Relaxed point defects in In3NaSe3 (Pnnm)

Each is one defect in a periodic cell, named by the atoms that it adds and removes. Nearby atoms may have rearranged, and its site needn't be the most stable one. Unless it was free, the lattice is the bulk crystal's, which may come from another functional.

Se in place of one In atom (In35Na12Se37, charge +3), loosely relaxed in r2SCAN+rVV10:
84
Lattice="0 0 -12.164 0 -12.324 0 -14.9519 0 0" pbc="T T T"
In -12.147 -6.601 -12.158
Se -3.257 -10.824 -12.124
Se -8.717 -10.401 -12.149
In -4.097 -8.403 -12.101
Na -8.677 -7.538 -12.143
Se -1.42 -7.861 -10.255
Se -3.909 -4.443 -10.312
In -7.06 -10.468 -10.153
Se -5.943 -7.88 -10.229
Se -8.77 -4.463 -10.158
In -7.9 -1.844 -10.176
In -10.251 -0.4 -10.184
Na -1.14 -10.773 -10.055
In -11.839 -10.417 -10.143
Se -10.875 -7.947 -10.123
Se -13.809 -4.4 -10.141
In -3.079 -1.861 -10.134
Na -13.704 -1.482 -10.102
In -4.774 -11.985 -10.014
In -12.229 -6.554 -8.163
Se -6.194 -1.94 -8.174
Se -13.715 -10.573 -8.134
Se -3.38 -10.588 -8.081
Se -8.683 -10.443 -8.109
In -14.617 -7.965 -8.15
Na -6.37 -4.804 -8.116
In -0.445 -4.336 -8.057
In -10.634 -4.246 -8.146
Se -11.525 -1.765 -8.121
Se -1.269 -1.746 -8.103
In -4.325 -8.134 -8.045
Na -8.782 -7.601 -7.997
In -2.707 -5.881 -8.013
In -7.061 -10.524 -6.06
In -11.874 -10.418 -6.077
Se -1.302 -8.037 -6.084
Se -11.015 -7.912 -6.088
Se -6.191 -7.899 -6.054
Se -8.806 -4.451 -6.107
Se -13.671 -4.387 -6.105
Se -4.124 -4.402 -6.13
In -3.167 -1.928 -6.119
In -7.832 -1.845 -6.097
Na -13.705 -1.517 -6.111
In -10.21 -0.382 -6.106
In -4.693 -11.927 -6.021
Na -1.176 -10.931 -6.038
In -2.717 -5.863 -4.241
Na -6.383 -4.817 -4.233
In -4.307 -8.128 -4.059
Na -8.802 -7.585 -4.132
In -0.45 -4.327 -4.149
In -10.624 -4.248 -4.063
Se -11.527 -1.77 -4.092
Se -1.27 -1.737 -4.12
Se -13.718 -10.572 -4.025
Se -3.365 -10.583 -4.01
Se -8.684 -10.417 -4.016
In -14.607 -7.956 -4.025
In -12.229 -6.547 -4.011
Se -6.178 -1.959 -4.027
Se -13.798 -4.378 -2.08
In -3.084 -1.848 -2.104
Na -13.71 -1.443 -2.131
In -10.246 -0.398 -2.052
In -4.766 -11.966 -2.027
Na -1.139 -10.735 -2.019
In -11.838 -10.414 -2.016
In -7.051 -10.447 -1.978
Se -10.882 -7.941 -2.036
Se -8.767 -4.464 -2.045
In -7.893 -1.841 -2.033
Se -5.9 -7.874 -1.865
Se -1.384 -7.826 -1.935
Se -3.933 -4.417 -1.934
Na -6.333 -4.719 -0.077
Se -13.708 -10.561 0.001
In -14.551 -7.944 -0.005
Se -2.801 -5.524 -0.047
In -10.622 -4.259 -0.024
In -0.329 -4.137 -0.03
Se -6.212 -1.854 -0.02
Se -11.575 -1.797 -0.031
Se -1.302 -1.708 -0.03

Se in place of one In atom (In35Na12Se37, charge -1), loosely relaxed in r2SCAN+rVV10:
84
Lattice="0 0 -12.164 0 -12.324 0 -14.9519 0 0" pbc="T T T"
Se -3.102 -10.549 -12.159
In -0.485 -4.447 -12.153
Se -1.333 -1.835 -12.157
In -2.766 -6.063 -12.117
Se -4.196 -8.425 -11.609
In -4.69 -11.829 -10.172
In -7.009 -10.225 -10.171
Se -4.098 -4.47 -10.186
Se -8.824 -4.342 -10.165
In -3.25 -1.945 -10.168
In -7.875 -1.779 -10.169
Na -13.765 -1.549 -10.153
In -11.779 -10.389 -10.136
Se -1.073 -7.994 -10.092
Se -10.853 -7.918 -10.126
Se -13.761 -4.392 -10.135
In -10.215 -0.364 -10.141
Na -1.082 -10.849 -10.002
Se -6.652 -7.508 -9.933
In -4.394 -8.066 -8.482
Na -6.339 -4.819 -8.192
Se -6.211 -1.872 -8.152
Se -13.605 -10.593 -8.077
Se -8.68 -10.598 -8.142
Se -3.382 -10.527 -8.144
In -12.139 -6.525 -8.094
In -2.806 -5.8 -8.106
In -0.468 -4.356 -8.102
In -10.599 -4.21 -8.111
Se -11.542 -1.743 -8.117
Se -1.341 -1.739 -8.141
In -14.447 -7.966 -8.045
Na -8.733 -7.721 -7.979
Se -6.117 -7.945 -6.206
In -4.675 -11.896 -6.095
Na -1.201 -10.826 -6.108
In -7.029 -10.501 -6.113
In -11.739 -10.419 -6.061
Se -1.223 -7.983 -6.087
Se -8.771 -4.426 -6.072
Se -4.137 -4.403 -6.1
Se -13.754 -4.296 -6.083
In -3.179 -1.928 -6.094
In -7.826 -1.831 -6.088
Na -13.761 -1.445 -6.095
In -10.186 -0.413 -6.073
Se -10.876 -7.93 -6.044
Na -8.661 -7.722 -4.156
Se -13.643 -10.564 -4.059
Se -8.655 -10.605 -4.059
Se -3.385 -10.507 -4.068
In -4.469 -8.054 -4.064
In -14.545 -7.94 -4.05
In -2.82 -5.803 -4.079
In -0.483 -4.349 -4.069
In -10.619 -4.231 -4.05
Se -11.554 -1.757 -4.058
In -12.188 -6.535 -4.014
Na -6.321 -4.788 -3.963
Se -6.193 -1.855 -4.035
Se -1.354 -1.738 -4.033
Se -6.455 -7.631 -2.314
Na -1.095 -10.829 -2.177
In -4.681 -11.817 -2.01
In -11.779 -10.397 -2.03
In -6.983 -10.247 -2.033
Se -1.221 -7.985 -1.99
Se -10.847 -7.927 -2.042
Se -4.071 -4.504 -1.964
Se -13.785 -4.36 -2.029
Se -8.812 -4.376 -2.007
In -3.24 -1.953 -1.985
In -7.871 -1.794 -2.027
Na -13.772 -1.511 -2.019
In -10.213 -0.374 -2.049
Se -13.627 -10.621 -0.004
Se -8.662 -10.458 -0.025
In -14.46 -8.014 -0.007
Na -8.627 -7.597 -0.047
In -12.143 -6.558 -0.003
Na -6.297 -4.833 -0.004
In -10.668 -4.193 -0.004
Se -6.215 -1.861 -0.016
Se -11.58 -1.723 -0.012

Se in place of one In atom (In35Na12Se37, charge -3), loosely relaxed in r2SCAN+rVV10:
84
Lattice="0 0 -12.164 0 -12.324 0 -14.9519 0 0" pbc="T T T"
Se -3.173 -10.862 -12.063
Se -13.614 -10.604 -12.148
Se -8.719 -10.528 -12.15
In -14.484 -7.986 -12.118
Se -1.242 -8.02 -10.151
Se -8.822 -4.408 -10.157
Se -4.031 -4.44 -10.242
In -7.834 -1.849 -10.182
In -4.677 -11.852 -10.138
In -11.758 -10.43 -10.13
In -7.014 -10.341 -10.14
Se -10.838 -7.953 -10.138
Se -13.71 -4.306 -10.128
In -3.217 -1.921 -10.13
Na -13.771 -1.438 -10.138
In -10.184 -0.414 -10.13
Na -1.198 -10.889 -10.009
Se -6.536 -7.704 -9.935
Na -6.312 -4.846 -8.278
In -12.202 -6.567 -8.165
In -2.809 -5.851 -8.238
Se -13.66 -10.618 -8.127
Se -8.68 -10.642 -8.095
In -14.552 -7.994 -8.141
In -4.568 -8.043 -8.122
In -0.471 -4.37 -8.116
In -10.63 -4.264 -8.138
Se -6.218 -1.92 -8.121
Se -11.555 -1.782 -8.13
Se -1.293 -1.733 -8.1
Se -3.444 -10.483 -8.045
Na -8.629 -7.735 -7.999
Se -10.911 -7.986 -6.166
Se -4.083 -4.37 -6.161
In -11.791 -10.476 -6.114
Se -1.209 -7.996 -6.073
Se -6.253 -7.833 -6.07
Se -8.792 -4.474 -6.113
Se -13.722 -4.342 -6.116
In -7.869 -1.884 -6.111
In -3.158 -1.863 -6.074
Na -13.765 -1.487 -6.098
In -10.187 -0.425 -6.109
In -7.038 -10.396 -6.049
In -4.683 -11.807 -5.922
Na -1.277 -10.835 -5.93
Na -8.796 -7.759 -4.298
In -2.826 -5.776 -4.178
Se -8.755 -10.651 -4.066
Se -13.617 -10.64 -4.074
In -14.422 -8.009 -4.127
In -12.134 -6.539 -4.125
Na -6.308 -4.914 -4.109
In -0.455 -4.347 -4.085
In -10.59 -4.232 -4.06
Se -6.254 -1.936 -4.078
Se -11.538 -1.764 -4.069
Se -1.226 -1.672 -4.097
Se -3.421 -10.361 -3.888
In -4.211 -7.897 -2.967
Se -6.841 -7.614 -2.354
Se -1.014 -7.981 -2.078
Se -10.871 -7.938 -2.056
Se -13.666 -4.313 -2.102
Se -4.036 -4.245 -2.135
In -3.181 -1.775 -2.092
Na -13.753 -1.446 -2.066
In -11.772 -10.418 -2.018
In -7.071 -10.29 -2.042
Se -8.831 -4.375 -2.021
In -7.844 -1.833 -2.011
In -10.194 -0.402 -2.032
In -4.678 -11.748 -1.864
Na -1.186 -10.836 -1.948
Se -3.971 -7.698 -0.327
In -2.641 -5.603 -0.211
Na -5.982 -5.531 -0.158
Na -8.664 -7.671 0
In -12.144 -6.572 -0.008
In -10.645 -4.223 -0.009
In -0.326 -4.215 -0.043
Se -6.186 -2.006 -0.017
Se -11.573 -1.748 -0.003
Se -1.269 -1.698 -0.009

Se in place of one In atom (In35Na12Se37, charge -5), loosely relaxed in r2SCAN+rVV10:
84
Lattice="0 0 -12.164 0 -12.324 0 -14.9519 0 0" pbc="T T T"
Se -3.159 -10.831 -12.086
Se -13.614 -10.603 -12.132
In -14.517 -8.007 -12.099
In -7.023 -10.337 -10.157
Se -8.864 -4.388 -10.174
Se -4.019 -4.339 -10.201
In -7.824 -1.843 -10.184
Na -13.694 -1.476 -10.234
In -4.659 -11.819 -10.146
In -11.764 -10.408 -10.12
Se -1.229 -8.012 -10.113
Se -10.865 -7.92 -10.127
Se -13.789 -4.366 -10.071
In -3.096 -1.819 -10.118
In -10.134 -0.349 -10.104
Na -1.189 -10.93 -9.957
Se -6.602 -7.675 -9.947
Se -0.96 -1.344 -8.417
Na -6.428 -4.946 -8.331
In -12.238 -6.504 -8.158
In -2.877 -5.793 -8.154
Se -8.672 -10.703 -8.111
Se -13.594 -10.532 -8.081
Se -3.499 -10.496 -8.051
In -14.558 -7.952 -8.103
In -4.581 -8.047 -8.127
In -10.649 -4.229 -8.138
Se -6.216 -2.002 -8.127
Se -11.53 -1.742 -8.138
Na -8.639 -7.842 -7.97
In -0.613 -4.089 -8.025
Se -4.487 -4.753 -6.155
In -6.881 -10.582 -6.065
In -11.717 -10.413 -6.105
Se -6.303 -7.982 -6.089
Se -1.243 -8.009 -6.065
Se -10.893 -7.913 -6.147
Se -8.827 -4.462 -6.117
Se -13.744 -4.225 -6.112
In -2.804 -2.358 -6.13
In -7.849 -1.886 -6.108
Na -13.762 -1.34 -6.123
In -10.146 -0.393 -6.117
In -4.587 -12.22 -5.947
Na -1.401 -10.92 -5.929
Na -8.764 -7.858 -4.289
In -2.913 -5.747 -4.23
In -0.588 -4.128 -4.165
Se -8.718 -10.703 -4.067
Se -13.578 -10.581 -4.111
In -14.448 -7.987 -4.133
In -12.183 -6.488 -4.112
In -10.62 -4.204 -4.078
Se -6.262 -2.04 -4.069
Se -11.518 -1.725 -4.077
Na -6.43 -5.043 -4.028
Se -3.502 -10.338 -3.901
Se -0.971 -1.365 -3.845
In -4.123 -7.907 -2.896
Se -6.814 -7.621 -2.326
Se -13.741 -4.378 -2.15
Se -1.015 -8.035 -2.071
Se -10.904 -7.913 -2.064
Se -4.028 -4.198 -2.145
In -3.095 -1.738 -2.131
In -10.139 -0.337 -2.088
Na -1.185 -10.939 -2.048
In -11.791 -10.406 -2.018
In -7.047 -10.306 -2.043
Se -8.882 -4.379 -2.016
In -7.844 -1.848 -2.01
Na -13.684 -1.507 -2.021
In -4.653 -11.761 -1.887
Se -3.937 -7.66 -0.253
In -2.697 -5.507 -0.159
Na -5.995 -5.526 -0.109
Se -8.731 -10.513 -0.002
Na -8.695 -7.659 -0.014
In -12.198 -6.556 -0.006
In -10.713 -4.2 -0.013
In -0.322 -4.243 -0.041
Se -6.197 -2.065 -0.022
Se -11.53 -1.709 -0.02
Se -1.279 -1.721 -0.039

Se in place of one In atom (In35Na12Se37, charge +2, atomic moments summing to 0.7 μB), loosely relaxed in r2SCAN+rVV10:
84
Lattice="0 0 -12.164 0 -12.324 0 -14.9519 0 0" pbc="T T T"
In -4.095 -8.181 -12.161
In -14.542 -7.969 -12.153
Na -8.656 -7.553 -12.162
In -12.145 -6.621 -12.161
Se -3.253 -10.646 -12.147
Se -3.175 -5.402 -12.142
In -7.026 -10.457 -10.17
In -11.816 -10.441 -10.153
Se -5.96 -7.857 -10.228
Se -1.323 -7.903 -10.181
Se -13.897 -4.464 -10.199
Se -8.749 -4.461 -10.154
In -7.871 -1.838 -10.176
Na -13.744 -1.564 -10.174
In -10.237 -0.424 -10.193
In -4.701 -11.906 -10.087
Na -1.134 -10.778 -10.055
Se -10.854 -7.97 -10.129
In -3.128 -1.87 -10.084
Se -4.013 -4.406 -9.973
In -12.203 -6.586 -8.154
In -10.641 -4.259 -8.155
Se -11.549 -1.779 -8.153
Se -13.665 -10.595 -8.12
Se -3.367 -10.579 -8.081
Se -8.661 -10.456 -8.131
In -4.299 -8.118 -8.075
In -14.57 -7.996 -8.138
Na -6.39 -4.768 -8.066
Se -6.214 -1.893 -8.145
Se -1.259 -1.742 -8.098
Na -8.73 -7.61 -8.042
In -0.414 -4.339 -8.038
In -2.673 -5.879 -7.944
Na -1.16 -10.934 -6.059
In -7.05 -10.514 -6.075
In -11.824 -10.405 -6.075
Se -1.248 -8.051 -6.079
Se -10.936 -7.914 -6.08
Se -6.183 -7.892 -6.084
Se -8.824 -4.447 -6.1
Se -4.12 -4.395 -6.117
Se -13.626 -4.348 -6.096
In -3.15 -1.928 -6.104
In -7.875 -1.839 -6.109
Na -13.709 -1.476 -6.113
In -10.241 -0.405 -6.115
In -4.698 -11.937 -6.046
In -2.713 -5.821 -4.207
Na -6.388 -4.757 -4.159
In -0.418 -4.331 -4.153
Se -3.356 -10.559 -4.052
In -4.287 -8.099 -4.099
Na -8.729 -7.606 -4.106
Se -6.222 -1.881 -4.068
Se -11.549 -1.778 -4.064
Se -1.251 -1.728 -4.112
Se -13.675 -10.575 -4.037
Se -8.668 -10.446 -4.023
In -14.581 -7.968 -4.018
In -12.202 -6.576 -4.007
In -10.635 -4.255 -4.041
Se -4.068 -4.346 -2.249
Na -1.135 -10.728 -2.062
In -3.131 -1.858 -2.141
Na -13.749 -1.554 -2.062
In -4.691 -11.893 -2.026
In -7.021 -10.452 -1.994
In -11.821 -10.436 -2.01
Se -10.86 -7.965 -2.033
Se -1.33 -7.842 -1.957
Se -13.885 -4.452 -2.001
Se -8.747 -4.457 -2.039
In -7.869 -1.83 -2.028
In -10.237 -0.418 -2.042
Se -5.949 -7.853 -1.938
Se -13.696 -10.593 -0.002
Se -8.69 -10.418 0
Na -6.28 -4.7 -0.038
In -0.571 -4.354 -0.022
In -10.606 -4.286 -0.015
Se -11.563 -1.822 -0.028
Se -6.18 -1.849 -0.018
Se -1.403 -1.848 -0.022

Se in place of one In atom (In35Na12Se37, charge -2, atomic moments summing to 0.6 μB), relaxed in r2SCAN+rVV10:
84
Lattice="0 0 -12.164 0 -12.324 0 -14.9519 0 0" pbc="T T T"
Se -13.612 -10.614 -12.15
Se -3.164 -10.718 -12.113
Se -8.715 -10.518 -12.15
In -14.461 -8.001 -12.128
Na -8.681 -7.665 -12.148
Se -1.224 -8.007 -10.157
Se -4.046 -4.457 -10.242
Se -8.813 -4.394 -10.163
In -3.229 -1.92 -10.176
In -7.837 -1.831 -10.177
In -4.688 -11.819 -10.14
In -11.759 -10.423 -10.126
In -7.022 -10.304 -10.145
Se -10.842 -7.945 -10.127
Se -13.726 -4.316 -10.133
Na -13.76 -1.456 -10.144
In -10.187 -0.406 -10.13
Na -1.177 -10.873 -9.997
Se -6.514 -7.665 -9.925
Na -6.327 -4.835 -8.252
In -12.187 -6.557 -8.152
In -2.808 -5.839 -8.199
Se -13.657 -10.596 -8.118
Se -8.672 -10.621 -8.101
Se -3.439 -10.482 -8.066
In -14.545 -7.969 -8.125
In -4.549 -8.034 -8.108
In -0.478 -4.355 -8.123
In -10.616 -4.253 -8.136
Se -6.19 -1.897 -8.137
Se -11.541 -1.774 -8.123
Se -1.339 -1.732 -8.132
Na -8.619 -7.726 -7.987
In -11.777 -10.458 -6.111
Se -10.899 -7.968 -6.149
Se -1.222 -7.984 -6.075
Se -8.773 -4.45 -6.113
Se -4.096 -4.389 -6.137
Se -13.743 -4.306 -6.116
In -7.837 -1.859 -6.107
In -3.179 -1.886 -6.084
Na -13.757 -1.451 -6.102
In -10.175 -0.416 -6.106
In -4.706 -11.846 -5.983
Na -1.268 -10.827 -5.973
In -7.039 -10.4 -6.048
Se -6.205 -7.852 -6.028
Na -8.774 -7.729 -4.256
In -2.806 -5.774 -4.152
Se -13.618 -10.625 -4.08
Se -8.736 -10.62 -4.055
In -14.429 -7.992 -4.135
In -12.133 -6.532 -4.111
Na -6.308 -4.909 -4.089
In -0.452 -4.336 -4.082
In -10.586 -4.224 -4.066
Se -6.221 -1.926 -4.063
Se -11.532 -1.758 -4.073
Se -1.293 -1.696 -4.069
Se -3.414 -10.441 -3.923
In -4.228 -7.979 -3.171
Se -6.781 -7.587 -2.305
Se -1.019 -7.972 -2.075
Se -10.871 -7.932 -2.053
Se -13.692 -4.318 -2.089
Se -4.054 -4.345 -2.067
Na -13.748 -1.456 -2.063
Na -1.131 -10.832 -2.014
In -11.769 -10.414 -2.026
In -7.067 -10.279 -2.027
Se -8.824 -4.372 -2.021
In -7.844 -1.828 -2.018
In -3.21 -1.847 -2.047
In -10.192 -0.396 -2.038
In -4.701 -11.789 -1.895
Se -4.019 -7.94 -0.406
In -2.66 -5.753 -0.139
Na -6.08 -5.429 -0.083
In -12.133 -6.568 0
In -0.354 -4.292 -0.037
In -10.647 -4.211 -0.011
Se -6.188 -1.959 -0.015
Se -11.566 -1.739 -0.006
Se -1.297 -1.745 -0.016

One Na vacancy (In72Na23Se72, charge -1), relaxed in r2SCAN+rVV10:
167
Lattice="0 -12.324 -12.164 0 12.324 -12.164 14.9519 0 -12.164" pbc="T T T"
Se 13.653 -1.725 -32.445
In 11.808 -1.897 -30.406
In 10.257 0.427 -30.408
Na 13.763 1.486 -30.414
Se 13.715 4.345 -30.411
In 12.168 -5.73 -28.375
In 14.536 -4.339 -28.38
Se 8.707 -1.818 -28.376
Se 13.662 -1.722 -28.379
Se 11.575 1.783 -28.381
In 10.628 4.255 -28.362
Se 10.851 -4.366 -26.352
In 11.789 -1.879 -26.352
In 7.051 -1.806 -26.351
Na 13.769 1.472 -26.358
Se 13.728 4.337 -26.357
Se 8.811 4.44 -26.371
Se 13.733 -7.972 -26.346
In 4.694 -0.401 -26.336
In 10.222 0.448 -26.347
In 7.854 1.872 -26.3
In 10.625 -8.062 -24.328
In 12.168 -5.728 -24.328
Na 8.651 -4.679 -24.329
In 14.54 -4.342 -24.328
Se 3.378 -1.796 -24.328
Se 8.707 -1.824 -24.328
Se 13.662 -1.724 -24.328
Se 11.582 1.79 -24.326
Se 6.174 1.901 -24.327
In 10.619 4.254 -24.327
In 12.155 6.581 -24.327
In 14.52 7.97 -24.328
Se 13.649 10.587 -24.328
In 7.855 1.872 -22.355
Na 13.771 -10.823 -22.305
Se 13.734 -7.968 -22.311
Se 8.764 -7.897 -22.301
Se 6.185 -4.437 -22.303
Se 10.851 -4.365 -22.305
In 11.789 -1.878 -22.304
In 7.05 -1.804 -22.305
Na 1.175 -1.493 -22.307
In 4.693 -0.4 -22.323
In 10.223 0.447 -22.305
Na 13.778 1.478 -22.295
In 3.128 1.906 -22.294
Se 4.118 4.339 -22.288
Se 13.73 4.34 -22.299
Se 8.81 4.44 -22.282
Se 10.838 7.943 -22.3
In 11.792 10.408 -22.303
Na 6.315 4.682 -20.351
Se 11.564 -10.536 -20.282
In 10.622 -8.061 -20.271
Na 6.302 -7.647 -20.266
In 12.167 -5.731 -20.281
Na 8.651 -4.668 -20.282
In 4.327 -4.26 -20.277
In 14.536 -4.34 -20.276
Se 3.381 -1.79 -20.283
Se 8.707 -1.812 -20.28
Se 13.663 -1.723 -20.277
Se 1.272 1.717 -20.262
Se 6.249 1.82 -20.279
Se 11.577 1.783 -20.275
In 0.417 4.346 -20.268
In 10.63 4.254 -20.295
In 2.804 5.698 -20.313
In 12.158 6.585 -20.271
Na 8.652 7.638 -20.258
In 14.521 7.979 -20.274
Se 8.715 10.505 -20.263
Se 6.182 -4.437 -18.253
Se 10.854 -4.367 -18.253
Se 1.222 -4.344 -18.252
In 11.809 -1.898 -18.251
In 7.057 -1.821 -18.251
Na 1.175 -1.481 -18.253
In 4.688 -0.429 -18.255
In 7.897 1.827 -18.258
In 3.148 1.899 -18.253
Se 4.111 4.365 -18.254
In 7.894 -10.495 -18.234
Se 4.112 -7.958 -18.236
Se 8.774 -7.88 -18.241
In 10.26 0.427 -18.246
Na 13.764 1.485 -18.246
Se 13.715 4.345 -18.245
Se 8.776 4.443 -18.25
Se 6.181 7.887 -18.236
Se 10.855 7.957 -18.239
In 7.056 10.502 -18.24
Se 6.248 -10.497 -16.212
In 0.418 -7.979 -16.223
In 2.804 -6.627 -16.178
In 12.158 -5.739 -16.222
Na 8.65 -4.683 -16.227
In 4.308 -4.268 -16.227
In 14.521 -4.345 -16.218
Se 3.373 -1.787 -16.224
Se 8.715 -1.818 -16.227
Se 13.653 -1.725 -16.212
Se 1.291 1.725 -16.224
Se 6.247 1.815 -16.225
Se 11.566 1.787 -16.21
In 0.421 4.342 -16.226
In 10.623 4.262 -16.221
Na 6.305 4.671 -16.228
In 2.794 5.725 -16.236
Na 8.654 7.644 -16.213
In 4.326 8.063 -16.213
Se 3.381 10.533 -16.21
Na 6.316 -7.63 -16.13
In 3.128 -10.419 -14.196
Se 4.117 -7.986 -14.201
Se 1.233 -4.355 -14.193
Se 6.181 -4.419 -14.242
Se 10.84 -4.381 -14.191
In 11.794 -1.915 -14.19
In 7.066 -1.832 -14.193
Na 1.19 -1.497 -14.18
In 4.696 -0.44 -14.188
In 10.254 0.413 -14.186
Na 13.769 1.493 -14.184
In 7.886 1.808 -14.19
In 3.147 1.887 -14.195
Se 4.098 4.362 -14.196
Se 8.764 4.427 -14.191
Se 6.184 7.887 -14.188
Se 1.221 7.969 -14.189
Na 1.176 10.829 -14.183
Se 1.28 -10.603 -12.163
In 0.459 -7.953 -12.165
In 2.895 -6.661 -12.163
Na 8.549 -4.87 -12.166
In 4.393 -4.314 -12.163
Se 8.709 -1.924 -12.164
Se 3.408 -1.829 -12.165
Se 1.291 1.716 -12.164
Se 6.233 1.825 -12.164
Se 11.566 1.786 -12.163
In 0.423 4.334 -12.165
Na 6.294 4.684 -12.164
In 2.79 5.727 -12.165
In 4.33 8.06 -12.163
Na 1.19 -1.497 -10.151
Se 1.233 -4.355 -10.135
Se 6.182 -4.42 -10.086
In 7.066 -1.833 -10.134
In 4.696 -0.44 -10.143
In 10.253 0.412 -10.139
In 7.885 1.808 -10.137
In 3.148 1.887 -10.133
Se 4.097 4.363 -10.132
Se 1.221 7.97 -10.138
In 4.309 -4.268 -8.1
Se 3.373 -1.787 -8.105
Se 1.294 1.727 -8.104
Se 6.245 1.819 -8.103
In 0.422 4.344 -8.101
In 2.794 5.726 -8.092
Se 1.222 -4.346 -6.076
Na 1.176 -1.484 -6.076
In 4.688 -0.429 -6.075
In 3.149 1.901 -6.073
Se 1.273 1.717 -4.066
